Relaxed structures from a DFT study of these cases:
- a 2-atom Pd cluster on bare TiN(100)
- a single Pd adatom on bare TiN(100)
- a 3-atom Pd cluster on bare TiN(100)
- a 4-atom Pd cluster on bare TiN(100)
- a 5-atom Pd cluster on bare TiN(100)
- a 6-atom Pd cluster on bare TiN(100)

They can include metastable forms and reference structures, such as a clean host or a free molecule. Learned potentials proposed many of the starting structures, and made any amorphous part.

A slab (N52Pd3Ti52), relaxed in r2SCAN+rVV10 with the first 52 atoms held:
107
Lattice="10.77 0 0 0 10.77 0 0 0 24.9" pbc="T T F"
N 0 0 2
Ti 2.071 0.414 2
N 4.142 0.828 2
Ti 6.214 1.243 2
N 8.285 1.657 2
Ti 10.356 2.071 2
N 1.657 2.485 2
Ti 3.728 2.9 2
N 5.799 3.314 2
Ti 7.87 3.728 2
N 9.942 4.142 2
Ti 1.243 4.556 2
N 3.314 4.971 2
Ti 5.385 5.385 2
N 7.456 5.799 2
Ti 9.527 6.214 2
N 0.828 6.628 2
Ti 2.9 7.042 2
N 4.971 7.456 2
Ti 7.042 7.87 2
N 9.113 8.285 2
Ti 0.414 8.699 2
N 2.485 9.113 2
Ti 4.556 9.527 2
N 6.628 9.942 2
Ti 8.699 10.356 2
Ti 0 0 4.112
N 2.071 0.414 4.112
Ti 4.142 0.828 4.112
N 6.214 1.243 4.112
Ti 8.285 1.657 4.112
N 10.356 2.071 4.112
Ti 1.657 2.485 4.112
N 3.728 2.9 4.112
Ti 5.799 3.314 4.112
N 7.87 3.728 4.112
Ti 9.942 4.142 4.112
N 1.243 4.556 4.112
Ti 3.314 4.971 4.112
N 5.385 5.385 4.112
Ti 7.456 5.799 4.112
N 9.527 6.214 4.112
Ti 0.828 6.628 4.112
N 2.9 7.042 4.112
Ti 4.971 7.456 4.112
N 7.042 7.87 4.112
Ti 9.113 8.285 4.112
N 0.414 8.699 4.112
Ti 2.485 9.113 4.112
N 4.556 9.527 4.112
Ti 6.628 9.942 4.112
N 8.699 10.356 4.112
Ti 2.071 0.413 6.224
N 4.143 0.827 6.24
Ti 6.214 1.236 6.215
N 8.286 1.655 6.239
Ti 10.359 2.067 6.222
N 1.659 2.485 6.238
Ti 3.73 2.908 6.226
Ti 7.868 3.728 6.227
N 9.942 4.141 6.238
Ti 1.243 4.554 6.22
Ti 5.381 5.41 6.22
Ti 9.523 6.218 6.225
N 0.831 6.629 6.239
Ti 2.914 7.043 6.212
Ti 7.017 7.865 6.22
Ti 0.422 8.703 6.22
Ti 4.56 9.513 6.211
Ti 8.7 10.35 6.23
N 0.002 10.768 6.24
N 5.799 3.317 6.251
N 3.316 4.971 6.258
N 7.457 5.798 6.261
N 4.964 7.461 6.277
N 9.111 8.284 6.252
N 2.487 9.113 6.259
N 6.629 9.939 6.257
Ti 4.139 0.828 8.236
Ti 8.293 1.662 8.236
Ti 1.662 2.475 8.236
Ti 9.957 4.138 8.235
Ti 0.824 6.63 8.235
Ti 0.004 10.769 8.24
Ti 5.799 3.287 8.256
Ti 3.273 4.954 8.281
N 5.411 5.335 8.296
Ti 7.501 5.767 8.27
N 2.868 7.03 8.312
N 7.098 7.865 8.297
Ti 9.137 8.288 8.258
Ti 2.473 9.121 8.28
N 4.555 9.561 8.313
Ti 6.631 9.985 8.279
N 2.073 0.417 8.394
N 6.216 1.238 8.397
N 10.358 2.068 8.386
N 3.722 2.892 8.377
N 7.88 3.72 8.389
N 1.243 4.553 8.394
N 9.535 6.208 8.389
Ti 4.913 7.497 8.447
N 0.419 8.7 8.395
N 8.71 10.363 8.379
Pd 5.112 5.666 10.298
Pd 6.681 8.011 10.3
Pd 4.056 8.069 10.733

A slab (N52Pd3Ti52), relaxed in r2SCAN+rVV10 with the first 52 atoms held:
107
Lattice="10.77 0 0 0 10.77 0 0 0 24.9" pbc="T T F"
N 0 0 2
Ti 2.071 0.414 2
N 4.142 0.828 2
Ti 6.214 1.243 2
N 8.285 1.657 2
Ti 10.356 2.071 2
N 1.657 2.485 2
Ti 3.728 2.9 2
N 5.799 3.314 2
Ti 7.87 3.728 2
N 9.942 4.142 2
Ti 1.243 4.556 2
N 3.314 4.971 2
Ti 5.385 5.385 2
N 7.456 5.799 2
Ti 9.527 6.214 2
N 0.828 6.628 2
Ti 2.9 7.042 2
N 4.971 7.456 2
Ti 7.042 7.87 2
N 9.113 8.285 2
Ti 0.414 8.699 2
N 2.485 9.113 2
Ti 4.556 9.527 2
N 6.628 9.942 2
Ti 8.699 10.356 2
Ti 0 0 4.112
N 2.071 0.414 4.112
Ti 4.142 0.828 4.112
N 6.214 1.243 4.112
Ti 8.285 1.657 4.112
N 10.356 2.071 4.112
Ti 1.657 2.485 4.112
N 3.728 2.9 4.112
Ti 5.799 3.314 4.112
N 7.87 3.728 4.112
Ti 9.942 4.142 4.112
N 1.243 4.556 4.112
Ti 3.314 4.971 4.112
N 5.385 5.385 4.112
Ti 7.456 5.799 4.112
N 9.527 6.214 4.112
Ti 0.828 6.628 4.112
N 2.9 7.042 4.112
Ti 4.971 7.456 4.112
N 7.042 7.87 4.112
Ti 9.113 8.285 4.112
N 0.414 8.699 4.112
Ti 2.485 9.113 4.112
N 4.556 9.527 4.112
Ti 6.628 9.942 4.112
N 8.699 10.356 4.112
Ti 2.074 0.416 6.218
N 4.144 0.829 6.241
Ti 6.219 1.242 6.226
Ti 10.355 2.068 6.232
N 1.657 2.485 6.239
Ti 3.726 2.901 6.225
N 5.799 3.313 6.24
Ti 7.87 3.731 6.21
N 9.942 4.144 6.24
Ti 1.245 4.555 6.224
N 3.314 4.971 6.239
Ti 5.387 5.387 6.232
Ti 9.521 6.218 6.221
N 0.827 6.627 6.241
Ti 2.895 7.039 6.217
Ti 7.052 7.878 6.214
Ti 0.41 8.705 6.222
N 2.484 9.113 6.239
Ti 4.559 9.523 6.227
Ti 8.696 10.343 6.213
N 0.001 0.002 6.259
N 8.286 1.658 6.254
N 7.455 5.799 6.258
N 4.969 7.455 6.255
N 9.118 8.282 6.284
N 6.624 9.943 6.276
Ti 4.136 0.829 8.239
Ti 1.657 2.49 8.239
Ti 5.796 3.307 8.238
Ti 9.945 4.147 8.237
Ti 3.313 4.967 8.238
Ti 0.836 6.625 8.238
N 7 7.837 8.233
Ti 2.486 9.112 8.237
N 8.713 10.407 8.231
Ti 0.024 0.016 8.284
Ti 8.29 1.685 8.269
Ti 7.448 5.77 8.281
Ti 4.947 7.445 8.27
Ti 6.588 9.971 8.326
N 2.071 0.416 8.394
N 6.207 1.244 8.384
N 10.365 2.083 8.378
N 3.727 2.901 8.389
N 7.87 3.731 8.396
N 1.244 4.554 8.389
N 5.375 5.374 8.378
N 9.539 6.212 8.369
N 2.897 7.038 8.392
Ti 9.159 8.252 8.369
N 0.42 8.691 8.369
N 4.552 9.531 8.384
Pd 8.713 10.163 10.248
Pd 7.226 7.941 10.25
Pd 8.318 8.823 12.341

A slab (N52Pd3Ti52), relaxed in r2SCAN+rVV10 with the first 52 atoms held:
107
Lattice="10.77 0 0 0 10.77 0 0 0 24.9" pbc="T T F"
N 0 0 2
Ti 2.071 0.414 2
N 4.142 0.828 2
Ti 6.214 1.243 2
N 8.285 1.657 2
Ti 10.356 2.071 2
N 1.657 2.485 2
Ti 3.728 2.9 2
N 5.799 3.314 2
Ti 7.87 3.728 2
N 9.942 4.142 2
Ti 1.243 4.556 2
N 3.314 4.971 2
Ti 5.385 5.385 2
N 7.456 5.799 2
Ti 9.527 6.214 2
N 0.828 6.628 2
Ti 2.9 7.042 2
N 4.971 7.456 2
Ti 7.042 7.87 2
N 9.113 8.285 2
Ti 0.414 8.699 2
N 2.485 9.113 2
Ti 4.556 9.527 2
N 6.628 9.942 2
Ti 8.699 10.356 2
Ti 0 0 4.112
N 2.071 0.414 4.112
Ti 4.142 0.828 4.112
N 6.214 1.243 4.112
Ti 8.285 1.657 4.112
N 10.356 2.071 4.112
Ti 1.657 2.485 4.112
N 3.728 2.9 4.112
Ti 5.799 3.314 4.112
N 7.87 3.728 4.112
Ti 9.942 4.142 4.112
N 1.243 4.556 4.112
Ti 3.314 4.971 4.112
N 5.385 5.385 4.112
Ti 7.456 5.799 4.112
N 9.527 6.214 4.112
Ti 0.828 6.628 4.112
N 2.9 7.042 4.112
Ti 4.971 7.456 4.112
N 7.042 7.87 4.112
Ti 9.113 8.285 4.112
N 0.414 8.699 4.112
Ti 2.485 9.113 4.112
N 4.556 9.527 4.112
Ti 6.628 9.942 4.112
N 8.699 10.356 4.112
Ti 2.061 0.42 6.21
Ti 6.213 1.243 6.208
Ti 10.366 2.066 6.21
Ti 3.725 2.894 6.221
N 5.798 3.314 6.239
Ti 7.873 3.728 6.229
Ti 1.237 4.552 6.222
N 3.314 4.969 6.24
Ti 5.387 5.388 6.222
N 7.456 5.799 6.238
Ti 9.524 6.216 6.216
N 0.829 6.628 6.238
Ti 2.903 7.039 6.216
N 4.971 7.456 6.238
Ti 7.04 7.868 6.222
N 9.113 8.286 6.24
Ti 0.42 8.703 6.222
Ti 4.555 9.528 6.229
N 6.629 9.942 6.239
Ti 8.702 10.361 6.222
N 4.143 0.827 6.255
N 8.284 1.658 6.255
N 1.659 2.489 6.28
N 9.94 4.143 6.256
N 2.487 9.112 6.255
N 10.768 10.766 6.279
N 2.113 0.385 8.228
N 10.312 2.098 8.227
Ti 5.794 3.316 8.235
Ti 3.314 4.976 8.236
Ti 7.453 5.799 8.236
Ti 0.828 6.628 8.233
Ti 4.974 7.456 8.236
Ti 9.112 8.28 8.236
Ti 6.633 9.94 8.235
Ti 4.169 0.821 8.274
Ti 8.258 1.664 8.272
Ti 1.686 2.525 8.347
Ti 9.929 4.165 8.276
Ti 2.499 9.09 8.274
Ti 10.742 10.73 8.343
N 6.213 1.243 8.392
N 3.729 2.909 8.375
N 7.858 3.738 8.376
N 1.248 4.561 8.374
N 5.387 5.386 8.386
N 9.524 6.215 8.389
N 2.903 7.04 8.389
N 7.04 7.87 8.386
N 0.409 8.694 8.376
N 4.569 9.517 8.377
N 8.698 10.347 8.376
Pd 1.945 0.511 10.245
Pd 10.495 1.994 10.245
Pd 0.858 1.287 12.378

A slab (N52Pd3Ti52), relaxed in RPBE with the first 52 atoms held:
107
Lattice="10.77 0 0 0 10.77 0 0 0 24.9" pbc="T T F"
N 0 0 2
Ti 2.071 0.414 2
N 4.142 0.828 2
Ti 6.214 1.243 2
N 8.285 1.657 2
Ti 10.356 2.071 2
N 1.657 2.485 2
Ti 3.728 2.9 2
N 5.799 3.314 2
Ti 7.87 3.728 2
N 9.942 4.142 2
Ti 1.243 4.556 2
N 3.314 4.971 2
Ti 5.385 5.385 2
N 7.456 5.799 2
Ti 9.527 6.214 2
N 0.828 6.628 2
Ti 2.9 7.042 2
N 4.971 7.456 2
Ti 7.042 7.87 2
N 9.113 8.285 2
Ti 0.414 8.699 2
N 2.485 9.113 2
Ti 4.556 9.527 2
N 6.628 9.942 2
Ti 8.699 10.356 2
Ti 0 0 4.112
N 2.071 0.414 4.112
Ti 4.142 0.828 4.112
N 6.214 1.243 4.112
Ti 8.285 1.657 4.112
N 10.356 2.071 4.112
Ti 1.657 2.485 4.112
N 3.728 2.9 4.112
Ti 5.799 3.314 4.112
N 7.87 3.728 4.112
Ti 9.942 4.142 4.112
N 1.243 4.556 4.112
Ti 3.314 4.971 4.112
N 5.385 5.385 4.112
Ti 7.456 5.799 4.112
N 9.527 6.214 4.112
Ti 0.828 6.628 4.112
N 2.9 7.042 4.112
Ti 4.971 7.456 4.112
N 7.042 7.87 4.112
Ti 9.113 8.285 4.112
N 0.414 8.699 4.112
Ti 2.485 9.113 4.112
N 4.556 9.527 4.112
Ti 6.628 9.942 4.112
N 8.699 10.356 4.112
Ti 7.024 7.867 6.244
N 0 0 6.277
Ti 2.073 0.414 6.273
N 4.143 0.825 6.283
Ti 6.21 1.24 6.272
N 8.284 1.656 6.277
Ti 10.357 2.071 6.266
N 1.658 2.485 6.276
Ti 3.728 2.902 6.274
N 5.797 3.317 6.282
Ti 7.867 3.729 6.27
N 9.941 4.143 6.276
Ti 1.245 4.555 6.266
N 3.318 4.971 6.298
Ti 5.384 5.398 6.26
N 7.454 5.8 6.303
Ti 9.518 6.215 6.27
N 0.83 6.628 6.274
Ti 2.914 7.044 6.255
N 4.969 7.456 6.32
N 9.108 8.284 6.293
Ti 0.42 8.701 6.258
N 2.49 9.114 6.296
Ti 4.561 9.515 6.26
N 6.627 9.941 6.304
Ti 8.695 10.352 6.274
Ti 10.767 0.004 8.303
Ti 4.137 0.837 8.313
Ti 8.289 1.664 8.302
Ti 1.655 2.483 8.303
Ti 5.798 3.301 8.313
Ti 9.95 4.142 8.301
Ti 3.289 4.96 8.345
Ti 0.821 6.624 8.295
Ti 9.146 8.29 8.333
Ti 2.458 9.114 8.342
Ti 7.483 5.768 8.356
N 2.869 7.035 8.38
N 7.071 7.876 8.359
Ti 6.643 9.979 8.357
N 2.065 0.421 8.471
N 6.216 1.245 8.484
N 10.357 2.071 8.475
N 3.721 2.896 8.475
N 7.876 3.724 8.48
N 1.24 4.556 8.484
N 5.392 5.348 8.459
N 9.537 6.206 8.463
Ti 4.951 7.452 8.493
N 0.418 8.699 8.485
N 4.549 9.564 8.46
N 8.71 10.367 8.465
Pd 7.086 7.876 10.437
Pd 5.001 6.01 10.586
Pd 4.45 8.809 10.586

A slab (N52Pd3Ti52), relaxed in PBEsol with the first 52 atoms held:
107
Lattice="10.77 0 0 0 10.77 0 0 0 24.9" pbc="T T F"
N 0 0 2
Ti 2.071 0.414 2
N 4.142 0.828 2
Ti 6.214 1.243 2
N 8.285 1.657 2
Ti 10.356 2.071 2
N 1.657 2.485 2
Ti 3.728 2.9 2
N 5.799 3.314 2
Ti 7.87 3.728 2
N 9.942 4.142 2
Ti 1.243 4.556 2
N 3.314 4.971 2
Ti 5.385 5.385 2
N 7.456 5.799 2
Ti 9.527 6.214 2
N 0.828 6.628 2
Ti 2.9 7.042 2
N 4.971 7.456 2
Ti 7.042 7.87 2
N 9.113 8.285 2
Ti 0.414 8.699 2
N 2.485 9.113 2
Ti 4.556 9.527 2
N 6.628 9.942 2
Ti 8.699 10.356 2
Ti 0 0 4.112
N 2.071 0.414 4.112
Ti 4.142 0.828 4.112
N 6.214 1.243 4.112
Ti 8.285 1.657 4.112
N 10.356 2.071 4.112
Ti 1.657 2.485 4.112
N 3.728 2.9 4.112
Ti 5.799 3.314 4.112
N 7.87 3.728 4.112
Ti 9.942 4.142 4.112
N 1.243 4.556 4.112
Ti 3.314 4.971 4.112
N 5.385 5.385 4.112
Ti 7.456 5.799 4.112
N 9.527 6.214 4.112
Ti 0.828 6.628 4.112
N 2.9 7.042 4.112
Ti 4.971 7.456 4.112
N 7.042 7.87 4.112
Ti 9.113 8.285 4.112
N 0.414 8.699 4.112
Ti 2.485 9.113 4.112
N 4.556 9.527 4.112
Ti 6.628 9.942 4.112
N 8.699 10.356 4.112
N 0 0.002 6.218
Ti 2.072 0.415 6.207
N 4.142 0.827 6.226
Ti 6.211 1.239 6.207
N 8.285 1.657 6.22
Ti 10.357 2.072 6.2
N 1.657 2.485 6.218
Ti 3.727 2.9 6.208
N 5.797 3.314 6.226
Ti 7.867 3.731 6.205
N 9.94 4.143 6.218
Ti 1.244 4.553 6.199
N 3.316 4.969 6.234
Ti 5.388 5.391 6.197
N 7.455 5.799 6.248
Ti 9.519 6.215 6.202
N 0.829 6.627 6.215
Ti 2.907 7.043 6.191
N 4.966 7.455 6.242
Ti 7.031 7.868 6.187
N 9.112 8.284 6.233
Ti 0.421 8.702 6.191
N 2.488 9.115 6.233
Ti 4.561 9.524 6.198
N 6.628 9.942 6.249
Ti 8.696 10.351 6.204
Ti 10.764 0.007 8.198
Ti 4.134 0.839 8.213
Ti 8.289 1.666 8.199
Ti 1.653 2.482 8.199
Ti 5.797 3.297 8.211
Ti 9.95 4.142 8.198
Ti 3.288 4.954 8.229
Ti 0.826 6.622 8.192
N 7.081 7.878 8.233
Ti 9.161 8.291 8.232
Ti 2.453 9.119 8.227
N 5.379 5.336 8.328
Ti 7.492 5.77 8.259
N 9.54 6.205 8.346
N 2.869 7.035 8.291
Ti 4.923 7.448 8.293
N 4.533 9.57 8.328
Ti 6.655 9.982 8.259
N 8.711 10.37 8.348
N 2.064 0.423 8.353
N 6.216 1.244 8.365
N 10.357 2.072 8.354
N 3.719 2.897 8.358
N 7.876 3.723 8.36
N 1.237 4.554 8.36
N 0.418 8.701 8.363
Pd 7.198 7.902 10.233
Pd 5.242 6.052 10.307
Pd 4.681 8.859 10.308

A slab (N52Pd3Ti52), relaxed in RPBE with the first 52 atoms held:
107
Lattice="10.77 0 0 0 10.77 0 0 0 24.9" pbc="T T F"
N 0 0 2
Ti 2.071 0.414 2
N 4.142 0.828 2
Ti 6.214 1.243 2
N 8.285 1.657 2
Ti 10.356 2.071 2
N 1.657 2.485 2
Ti 3.728 2.9 2
N 5.799 3.314 2
Ti 7.87 3.728 2
N 9.942 4.142 2
Ti 1.243 4.556 2
N 3.314 4.971 2
Ti 5.385 5.385 2
N 7.456 5.799 2
Ti 9.527 6.214 2
N 0.828 6.628 2
Ti 2.9 7.042 2
N 4.971 7.456 2
Ti 7.042 7.87 2
N 9.113 8.285 2
Ti 0.414 8.699 2
N 2.485 9.113 2
Ti 4.556 9.527 2
N 6.628 9.942 2
Ti 8.699 10.356 2
Ti 0 0 4.112
N 2.071 0.414 4.112
Ti 4.142 0.828 4.112
N 6.214 1.243 4.112
Ti 8.285 1.657 4.112
N 10.356 2.071 4.112
Ti 1.657 2.485 4.112
N 3.728 2.9 4.112
Ti 5.799 3.314 4.112
N 7.87 3.728 4.112
Ti 9.942 4.142 4.112
N 1.243 4.556 4.112
Ti 3.314 4.971 4.112
N 5.385 5.385 4.112
Ti 7.456 5.799 4.112
N 9.527 6.214 4.112
Ti 0.828 6.628 4.112
N 2.9 7.042 4.112
Ti 4.971 7.456 4.112
N 7.042 7.87 4.112
Ti 9.113 8.285 4.112
N 0.414 8.699 4.112
Ti 2.485 9.113 4.112
N 4.556 9.527 4.112
Ti 6.628 9.942 4.112
N 8.699 10.356 4.112
N -0.001 0.001 6.298
Ti 2.073 0.416 6.263
N 4.143 0.829 6.277
Ti 6.217 1.241 6.272
N 8.286 1.656 6.294
Ti 10.356 2.069 6.279
N 1.657 2.485 6.276
Ti 3.726 2.9 6.269
N 5.799 3.313 6.277
Ti 7.87 3.73 6.253
N 9.941 4.144 6.277
Ti 1.245 4.555 6.269
N 3.314 4.97 6.276
Ti 5.386 5.386 6.279
N 7.455 5.8 6.297
Ti 9.522 6.218 6.268
N 0.828 6.627 6.277
Ti 2.897 7.039 6.261
N 4.971 7.455 6.295
Ti 7.051 7.878 6.257
N 9.116 8.284 6.326
Ti 0.409 8.703 6.269
N 2.485 9.113 6.275
Ti 4.559 9.523 6.273
N 6.626 9.942 6.319
Ti 8.697 10.344 6.258
Ti 4.135 0.83 8.304
Ti 8.289 1.687 8.336
Ti 1.658 2.49 8.305
Ti 5.795 3.308 8.303
Ti 9.947 4.146 8.302
Ti 3.313 4.967 8.303
Ti 7.45 5.769 8.349
Ti 0.836 6.624 8.303
Ti 4.945 7.444 8.339
N 7.008 7.842 8.329
Ti 2.487 9.112 8.301
N 8.712 10.398 8.331
Ti 0.026 0.015 8.351
Ti 9.153 8.257 8.445
Ti 6.591 9.968 8.401
N 2.073 0.416 8.482
N 6.205 1.246 8.469
N 10.366 2.083 8.463
N 3.728 2.901 8.476
N 7.871 3.731 8.484
N 1.244 4.554 8.476
N 5.375 5.373 8.463
N 9.54 6.211 8.454
N 2.897 7.038 8.48
N 0.422 8.69 8.453
N 4.551 9.531 8.469
Pd 7.201 7.92 10.389
Pd 8.713 10.186 10.392
Pd 8.291 8.824 12.545

A slab (N52Pd3Ti52), relaxed in PBEsol with the first 52 atoms held:
107
Lattice="10.77 0 0 0 10.77 0 0 0 24.9" pbc="T T F"
N 0 0 2
Ti 2.071 0.414 2
N 4.142 0.828 2
Ti 6.214 1.243 2
N 8.285 1.657 2
Ti 10.356 2.071 2
N 1.657 2.485 2
Ti 3.728 2.9 2
N 5.799 3.314 2
Ti 7.87 3.728 2
N 9.942 4.142 2
Ti 1.243 4.556 2
N 3.314 4.971 2
Ti 5.385 5.385 2
N 7.456 5.799 2
Ti 9.527 6.214 2
N 0.828 6.628 2
Ti 2.9 7.042 2
N 4.971 7.456 2
Ti 7.042 7.87 2
N 9.113 8.285 2
Ti 0.414 8.699 2
N 2.485 9.113 2
Ti 4.556 9.527 2
N 6.628 9.942 2
Ti 8.699 10.356 2
Ti 0 0 4.112
N 2.071 0.414 4.112
Ti 4.142 0.828 4.112
N 6.214 1.243 4.112
Ti 8.285 1.657 4.112
N 10.356 2.071 4.112
Ti 1.657 2.485 4.112
N 3.728 2.9 4.112
Ti 5.799 3.314 4.112
N 7.87 3.728 4.112
Ti 9.942 4.142 4.112
N 1.243 4.556 4.112
Ti 3.314 4.971 4.112
N 5.385 5.385 4.112
Ti 7.456 5.799 4.112
N 9.527 6.214 4.112
Ti 0.828 6.628 4.112
N 2.9 7.042 4.112
Ti 4.971 7.456 4.112
N 7.042 7.87 4.112
Ti 9.113 8.285 4.112
N 0.414 8.699 4.112
Ti 2.485 9.113 4.112
N 4.556 9.527 4.112
Ti 6.628 9.942 4.112
N 8.699 10.356 4.112
N 0.001 0.002 6.237
Ti 2.074 0.417 6.197
N 4.143 0.829 6.219
Ti 6.219 1.242 6.204
N 8.286 1.658 6.236
Ti 10.355 2.069 6.21
N 1.657 2.485 6.218
Ti 3.725 2.901 6.202
N 5.799 3.313 6.219
Ti 7.87 3.729 6.19
N 9.942 4.143 6.219
Ti 1.246 4.555 6.202
N 3.314 4.971 6.218
Ti 5.386 5.386 6.21
N 7.454 5.799 6.236
Ti 9.522 6.215 6.202
N 0.827 6.627 6.22
Ti 2.896 7.039 6.196
N 4.97 7.454 6.236
Ti 7.049 7.879 6.2
Ti 0.412 8.704 6.203
N 2.485 9.113 6.218
Ti 4.558 9.522 6.205
Ti 8.694 10.345 6.2
N 9.118 8.282 6.262
N 6.623 9.944 6.26
Ti 0.028 0.017 8.24
Ti 4.134 0.831 8.199
Ti 8.292 1.69 8.234
Ti 1.657 2.49 8.2
Ti 5.794 3.307 8.2
Ti 9.947 4.149 8.199
Ti 3.313 4.966 8.2
Ti 7.447 5.766 8.238
Ti 0.837 6.624 8.2
Ti 4.943 7.441 8.236
N 7.006 7.828 8.206
Ti 2.486 9.113 8.198
N 8.725 10.404 8.205
N 6.204 1.245 8.349
N 10.367 2.084 8.347
N 5.374 5.372 8.347
N 9.539 6.211 8.343
Ti 9.165 8.249 8.306
N 0.421 8.692 8.343
N 4.55 9.533 8.348
Ti 6.578 9.976 8.294
N 2.073 0.418 8.359
N 3.727 2.901 8.354
N 7.87 3.729 8.362
N 1.244 4.554 8.354
N 2.897 7.038 8.358
Pd 7.166 7.988 10.192
Pd 8.639 10.196 10.191
Pd 8.027 9.01 12.31

A slab (N52Pd4Ti52), relaxed in r2SCAN+rVV10 with the first 52 atoms held:
108
Lattice="10.77 0 0 0 10.77 0 0 0 24.9" pbc="T T F"
N 0 0 2
Ti 2.071 0.414 2
N 4.142 0.828 2
Ti 6.214 1.243 2
N 8.285 1.657 2
Ti 10.356 2.071 2
N 1.657 2.485 2
Ti 3.728 2.9 2
N 5.799 3.314 2
Ti 7.87 3.728 2
N 9.942 4.142 2
Ti 1.243 4.556 2
N 3.314 4.971 2
Ti 5.385 5.385 2
N 7.456 5.799 2
Ti 9.527 6.214 2
N 0.828 6.628 2
Ti 2.9 7.042 2
N 4.971 7.456 2
Ti 7.042 7.87 2
N 9.113 8.285 2
Ti 0.414 8.699 2
N 2.485 9.113 2
Ti 4.556 9.527 2
N 6.628 9.942 2
Ti 8.699 10.356 2
Ti 0 0 4.112
N 2.071 0.414 4.112
Ti 4.142 0.828 4.112
N 6.214 1.243 4.112
Ti 8.285 1.657 4.112
N 10.356 2.071 4.112
Ti 1.657 2.485 4.112
N 3.728 2.9 4.112
Ti 5.799 3.314 4.112
N 7.87 3.728 4.112
Ti 9.942 4.142 4.112
N 1.243 4.556 4.112
Ti 3.314 4.971 4.112
N 5.385 5.385 4.112
Ti 7.456 5.799 4.112
N 9.527 6.214 4.112
Ti 0.828 6.628 4.112
N 2.9 7.042 4.112
Ti 4.971 7.456 4.112
N 7.042 7.87 4.112
Ti 9.113 8.285 4.112
N 0.414 8.699 4.112
Ti 2.485 9.113 4.112
N 4.556 9.527 4.112
Ti 6.628 9.942 4.112
N 8.699 10.356 4.112
Ti 2.071 0.407 6.225
N 4.143 0.829 6.243
Ti 6.214 1.244 6.227
N 8.285 1.657 6.24
Ti 10.355 2.07 6.227
N 1.656 2.485 6.243
Ti 3.728 2.907 6.225
N 5.799 3.317 6.248
Ti 7.868 3.729 6.231
N 9.942 4.142 6.242
Ti 1.248 4.565 6.211
Ti 5.37 5.393 6.211
N 7.455 5.799 6.249
Ti 9.535 6.218 6.223
Ti 2.9 7.042 6.196
Ti 7.035 7.866 6.223
N 9.114 8.285 6.249
Ti 0.429 8.691 6.211
Ti 4.551 9.519 6.211
N 6.627 9.942 6.242
Ti 8.701 10.355 6.231
N 0 10.767 6.248
N 3.313 4.966 6.276
N 0.825 6.625 6.275
N 4.975 7.458 6.275
N 2.486 9.118 6.276
Ti 4.14 0.83 8.239
Ti 8.285 1.657 8.239
Ti 1.659 2.484 8.239
Ti 9.941 4.137 8.24
Ti 7.472 5.796 8.249
N 2.899 7.042 8.157
Ti 9.098 8.287 8.249
Ti 6.629 9.947 8.24
Ti 10.765 0.016 8.251
Ti 5.804 3.298 8.251
N 5.435 5.351 8.33
N 0.364 8.733 8.329
N 2.075 0.418 8.377
N 6.217 1.241 8.394
N 10.352 2.073 8.394
N 3.725 2.896 8.377
N 7.874 3.724 8.388
N 1.23 4.535 8.388
Ti 3.283 4.967 8.369
N 9.528 6.21 8.38
Ti 0.833 6.601 8.367
Ti 4.967 7.484 8.366
N 7.041 7.874 8.38
Ti 2.515 9.116 8.371
N 4.569 9.548 8.389
N 8.696 10.36 8.388
Pd 4.846 5.741 10.322
Pd 0.946 8.349 10.322
Pd 2.153 5.933 10.611
Pd 3.641 8.161 10.606

A slab (N52Pd4Ti52), relaxed in r2SCAN+rVV10 with the first 52 atoms held:
108
Lattice="10.77 0 0 0 10.77 0 0 0 24.9" pbc="T T F"
N 0 0 2
Ti 2.071 0.414 2
N 4.142 0.828 2
Ti 6.214 1.243 2
N 8.285 1.657 2
Ti 10.356 2.071 2
N 1.657 2.485 2
Ti 3.728 2.9 2
N 5.799 3.314 2
Ti 7.87 3.728 2
N 9.942 4.142 2
Ti 1.243 4.556 2
N 3.314 4.971 2
Ti 5.385 5.385 2
N 7.456 5.799 2
Ti 9.527 6.214 2
N 0.828 6.628 2
Ti 2.9 7.042 2
N 4.971 7.456 2
Ti 7.042 7.87 2
N 9.113 8.285 2
Ti 0.414 8.699 2
N 2.485 9.113 2
Ti 4.556 9.527 2
N 6.628 9.942 2
Ti 8.699 10.356 2
Ti 0 0 4.112
N 2.071 0.414 4.112
Ti 4.142 0.828 4.112
N 6.214 1.243 4.112
Ti 8.285 1.657 4.112
N 10.356 2.071 4.112
Ti 1.657 2.485 4.112
N 3.728 2.9 4.112
Ti 5.799 3.314 4.112
N 7.87 3.728 4.112
Ti 9.942 4.142 4.112
N 1.243 4.556 4.112
Ti 3.314 4.971 4.112
N 5.385 5.385 4.112
Ti 7.456 5.799 4.112
N 9.527 6.214 4.112
Ti 0.828 6.628 4.112
N 2.9 7.042 4.112
Ti 4.971 7.456 4.112
N 7.042 7.87 4.112
Ti 9.113 8.285 4.112
N 0.414 8.699 4.112
Ti 2.485 9.113 4.112
N 4.556 9.527 4.112
Ti 6.628 9.942 4.112
N 8.699 10.356 4.112
Ti 2.069 0.41 6.222
N 4.143 0.828 6.237
Ti 6.216 1.242 6.223
N 8.286 1.655 6.247
Ti 10.355 2.069 6.224
N 1.657 2.485 6.237
Ti 3.728 2.9 6.217
N 5.799 3.315 6.237
Ti 7.871 3.731 6.224
N 9.941 4.144 6.247
Ti 1.24 4.557 6.223
N 3.313 4.971 6.238
Ti 5.388 5.389 6.222
Ti 9.526 6.225 6.221
Ti 2.889 7.044 6.214
Ti 7.052 7.871 6.195
Ti 0.403 8.698 6.195
Ti 4.568 9.525 6.214
Ti 8.7 10.344 6.222
N 10.768 0 6.265
N 7.458 5.799 6.266
N 0.826 6.627 6.264
N 4.973 7.456 6.255
N 9.113 8.285 6.274
N 2.483 9.113 6.255
N 6.63 9.942 6.265
Ti 4.133 0.833 8.235
Ti 8.282 1.67 8.249
Ti 1.663 2.494 8.235
Ti 5.794 3.305 8.235
Ti 9.944 4.129 8.249
Ti 3.324 4.966 8.235
Ti 0.022 0.044 8.292
Ti 7.434 5.756 8.293
Ti 0.864 6.593 8.289
Ti 4.931 7.446 8.276
N 7.018 7.864 8.262
N 0.44 8.705 8.263
Ti 2.523 9.124 8.274
Ti 6.592 9.975 8.291
N 2.081 0.428 8.378
N 6.208 1.25 8.39
N 10.361 2.074 8.395
N 3.728 2.9 8.385
N 7.865 3.726 8.395
N 1.249 4.549 8.39
N 5.375 5.371 8.378
N 9.537 6.166 8.355
N 2.908 7.032 8.381
Ti 9.114 8.284 8.38
N 4.548 9.537 8.38
N 8.69 10.403 8.355
Pd 6.849 7.833 10.289
Pd 0.588 8.731 10.289
Pd 9.387 6.856 10.411
Pd 8.819 9.709 10.411
